Relaxed structures: Pnma NiSi(011) on Pnma CaH2(100)

2 cells of NiSi(011) on 3 of CaH2(100), with [01-1] along [001]; the film is strained by +4.3% and +4.0% in the plane and −2.9% along its normal. The learned potential PET-MAD placed the film on the substrate, for up to three pairs of terminations. DFT then relaxed up to 6 Å on each side of the interface, with the rest of the substrate held and the rest of the film rigid, and the same atoms of each slab alone.

The interface (42 Ca, 84 H, 40 Ni and 40 Si atoms), relaxed in r2SCAN+rVV10:
206
Lattice="0 6.7632 0 -10.6285 0 0 0 0 46.08" pbc="T T F"
H -7.969 5.528 6.516
H -4.426 5.528 6.516
H -0.883 5.528 6.516
H -7.971 2.774 6.751
H -4.429 2.774 6.751
H -0.886 2.774 6.751
Ca -9.741 4.23 7.357
Ca -6.199 4.23 7.357
Ca -2.656 4.23 7.357
Ca -7.971 0.72 7.694
Ca -4.428 0.72 7.694
Ca -0.886 0.72 7.694
H -9.743 6.343 8.245
H -6.2 6.343 8.245
H -2.657 6.343 8.245
H -9.741 2.196 8.843
H -6.198 2.196 8.843
H -2.655 2.196 8.843
H -7.973 4.599 9.19
H -4.43 4.599 9.19
H -0.887 4.599 9.19
H -7.972 0.487 9.923
H -4.43 0.487 9.923
H -0.887 0.487 9.923
Ca -7.972 2.64 10.536
Ca -4.429 2.64 10.536
Ca -0.886 2.64 10.536
Ca -9.745 5.99 10.45
Ca -6.202 5.99 10.45
Ca -2.659 5.99 10.45
H -9.743 3.857 11.143
H -6.2 3.857 11.143
H -2.657 3.857 11.143
H -9.743 1.189 11.802
H -6.2 1.189 11.802
H -2.657 1.189 11.802
H -7.971 5.575 12.119
H -4.428 5.575 12.119
H -0.886 5.575 12.119
H -7.971 2.894 12.806
H -4.428 2.894 12.806
H -0.886 2.894 12.806
Ca -9.743 4.141 13.37
Ca -6.2 4.141 13.37
Ca -2.657 4.141 13.37
Ca -7.971 0.759 13.493
Ca -4.428 0.759 13.493
Ca -0.886 0.759 13.493
H -9.743 6.276 14.058
H -6.2 6.276 14.058
H -2.657 6.276 14.058
H -9.743 2.193 14.744
H -6.2 2.193 14.744
H -2.657 2.193 14.744
H -7.971 4.57 15.061
H -4.428 4.57 15.061
H -0.886 4.57 15.061
H -7.971 0.487 15.748
H -4.428 0.487 15.748
H -0.886 0.487 15.748
Ca -9.743 6.004 16.312
Ca -6.2 6.004 16.312
Ca -2.657 6.004 16.312
Ca -7.971 2.622 16.436
Ca -4.428 2.622 16.436
Ca -0.886 2.622 16.436
H -9.743 3.869 17
H -6.2 3.869 17
H -2.657 3.869 17
H -9.743 1.189 17.687
H -6.2 1.189 17.687
H -2.657 1.189 17.687
H -7.971 5.575 18.004
H -4.428 5.575 18.004
H -0.886 5.575 18.004
H -7.971 2.894 18.69
H -4.428 2.894 18.69
H -0.886 2.894 18.69
Ca -9.743 4.141 19.255
Ca -6.2 4.141 19.255
Ca -2.657 4.141 19.255
Ca -7.971 0.759 19.378
Ca -4.428 0.759 19.378
Ca -0.886 0.759 19.378
H -9.743 6.276 19.942
H -6.2 6.276 19.942
H -2.657 6.276 19.942
H -9.743 2.193 20.629
H -6.2 2.193 20.629
H -2.657 2.193 20.629
H -7.971 4.57 20.946
H -4.428 4.57 20.946
H -0.886 4.57 20.946
H -0.887 0.43 21.644
H -7.995 0.506 21.629
H -4.386 0.53 21.674
Ca -2.648 5.914 22.194
Ca -9.729 5.987 22.183
Ca -6.216 6.079 22.244
Ca -0.898 2.549 22.315
Ca -7.943 2.644 22.311
Ca -4.436 2.725 22.27
H -9.777 3.813 22.8
H -6.219 3.938 22.841
H -2.6 3.795 22.947
H -6.187 1.416 23.42
H -2.542 0.995 23.64
H -9.722 1.126 23.648
H -4.392 5.564 23.625
H -8.177 5.528 23.879
H -0.877 5.429 24.092
H -0.879 2.709 24.531
H -4.333 2.932 24.503
H -7.889 2.933 24.621
Ca -4.467 0.719 24.905
H -6.23 6.338 24.935
Ca -9.753 4.038 24.993
Ca -6.115 4.237 25.086
Ca -0.878 0.571 25.347
Ca -7.861 0.847 25.364
Ca -2.521 3.738 25.447
H -3.914 5.521 25.84
H -9.975 2.045 25.877
H -9.456 6.086 25.851
H -5.745 2.214 26.042
H -2.78 1.309 26.274
Si -10.175 2.357 27.418
Si -4.253 5.694 27.375
Si -9.575 5.852 27.431
Si -5.048 2.42 27.456
Ni -3.251 1.026 27.792
Ni -0.566 4.377 27.951
Ni -5.91 4.432 28.185
Ni -5.813 0.384 28.319
Ni -8.546 1.048 28.255
Ni -8.604 3.826 28.271
Ni -0.501 0.445 28.423
Ni -3.354 3.774 28.365
Si -1.604 2.417 28.841
Si -2.234 5.765 28.776
Si -6.894 2.411 28.947
Si -7.576 5.804 28.883
Si -4.168 0.478 29.934
Si -10.251 3.814 29.974
Si -9.538 0.401 30.142
Si -4.909 3.802 30.104
Ni -8.516 2.428 30.648
Ni -5.904 5.813 30.629
Ni -3.176 2.475 30.695
Ni -0.652 5.811 30.663
Ni -0.583 1.822 30.913
Ni -3.226 5.235 30.899
Ni -5.863 1.817 30.983
Ni -8.572 5.182 30.95
Si -7.545 0.414 31.689
Si -2.272 0.458 31.67
Si -6.878 3.819 31.689
Si -1.539 3.838 31.681
Si -9.515 1.944 32.652
Si -4.201 1.944 32.652
Si -10.243 5.324 32.652
Si -4.929 5.324 32.652
Ni -5.913 0.587 33.355
Ni -0.599 0.587 33.355
Ni -8.531 3.968 33.359
Ni -3.217 3.968 33.359
Ni -8.572 0.011 33.716
Ni -3.258 0.011 33.716
Ni -5.873 3.397 33.719
Ni -0.558 3.397 33.719
Si -7.581 2.037 34.423
Si -2.266 2.037 34.423
Si -6.863 5.419 34.425
Si -1.549 5.419 34.425
Si -10.229 0.178 35.392
Si -4.915 0.178 35.392
Si -9.528 3.56 35.393
Si -4.214 3.56 35.393
Ni -5.899 2.172 36.12
Ni -0.584 2.172 36.12
Ni -8.545 5.554 36.123
Ni -3.23 5.554 36.123
Ni -8.6 1.587 36.428
Ni -3.286 1.587 36.428
Ni -5.845 4.97 36.428
Ni -0.531 4.97 36.428
Si -6.874 0.205 37.032
Si -1.56 0.205 37.032
Si -7.57 3.585 37.032
Si -2.256 3.585 37.032
Si -10.204 1.567 38.198
Si -4.89 1.567 38.198
Si -9.554 4.951 38.195
Si -4.24 4.951 38.195
Ni -8.472 0.173 38.707
Ni -3.157 0.173 38.707
Ni -5.97 3.554 38.702
Ni -0.655 3.554 38.702
Ni -8.524 2.921 38.968
Ni -3.21 2.921 38.968
Ni -5.92 6.304 38.965
Ni -0.606 6.304 38.965
Si -6.848 1.547 39.601
Si -1.533 1.547 39.601
Si -7.591 4.926 39.598
Si -2.277 4.926 39.598

The strained slab of Pnma NiSi(011) alone (40 Ni and 40 Si atoms), relaxed in r2SCAN+rVV10:
80
Lattice="0 6.7632 0 -10.6285 0 0 0 0 25.6" pbc="T T F"
Si -10.228 2.491 6.645
Si -4.914 2.491 6.645
Si -9.499 5.872 6.644
Si -4.184 5.872 6.644
Ni -8.566 1.117 7.38
Ni -3.252 1.117 7.38
Ni -5.847 4.499 7.38
Ni -0.532 4.499 7.38
Ni -5.805 0.468 7.636
Ni -0.49 0.468 7.636
Ni -8.608 3.849 7.636
Ni -3.294 3.849 7.636
Si -6.866 2.467 8.108
Si -1.552 2.467 8.108
Si -7.547 5.848 8.109
Si -2.233 5.848 8.109
Si -9.514 0.433 9.281
Si -4.2 0.433 9.281
Si -10.213 3.815 9.282
Si -4.899 3.815 9.282
Ni -8.488 2.45 9.919
Ni -3.174 2.45 9.919
Ni -5.925 5.831 9.919
Ni -0.611 5.831 9.919
Ni -5.866 1.848 10.201
Ni -0.552 1.848 10.201
Ni -8.547 5.229 10.202
Ni -3.233 5.229 10.202
Si -7.561 0.467 10.933
Si -2.246 0.467 10.933
Si -6.853 3.848 10.934
Si -1.538 3.848 10.934
Si -9.5 1.986 11.915
Si -4.185 1.986 11.915
Si -10.228 5.366 11.915
Si -4.913 5.366 11.915
Ni -5.898 0.629 12.619
Ni -0.583 0.629 12.619
Ni -8.516 4.01 12.623
Ni -3.202 4.01 12.623
Ni -8.557 0.053 12.979
Ni -3.243 0.053 12.979
Ni -5.857 3.439 12.983
Ni -0.543 3.439 12.983
Si -7.565 2.078 13.687
Si -2.251 2.078 13.687
Si -6.848 5.46 13.688
Si -1.534 5.46 13.688
Si -10.214 0.219 14.656
Si -4.9 0.219 14.656
Si -9.513 3.602 14.657
Si -4.199 3.602 14.657
Ni -5.883 2.214 15.384
Ni -0.569 2.214 15.384
Ni -8.529 5.595 15.386
Ni -3.215 5.595 15.386
Ni -8.585 1.628 15.692
Ni -3.27 1.628 15.692
Ni -5.83 5.011 15.692
Ni -0.516 5.011 15.692
Si -6.859 0.247 16.295
Si -1.544 0.247 16.295
Si -7.555 3.627 16.296
Si -2.241 3.627 16.296
Si -10.189 1.608 17.462
Si -4.875 1.608 17.462
Si -9.539 4.992 17.459
Si -4.225 4.992 17.459
Ni -8.456 0.214 17.97
Ni -3.142 0.214 17.97
Ni -5.954 3.595 17.966
Ni -0.64 3.595 17.966
Ni -8.509 2.963 18.232
Ni -3.194 2.963 18.232
Ni -5.905 6.346 18.229
Ni -0.591 6.346 18.229
Si -6.833 1.589 18.865
Si -1.518 1.589 18.865
Si -7.576 4.968 18.861
Si -2.261 4.968 18.861
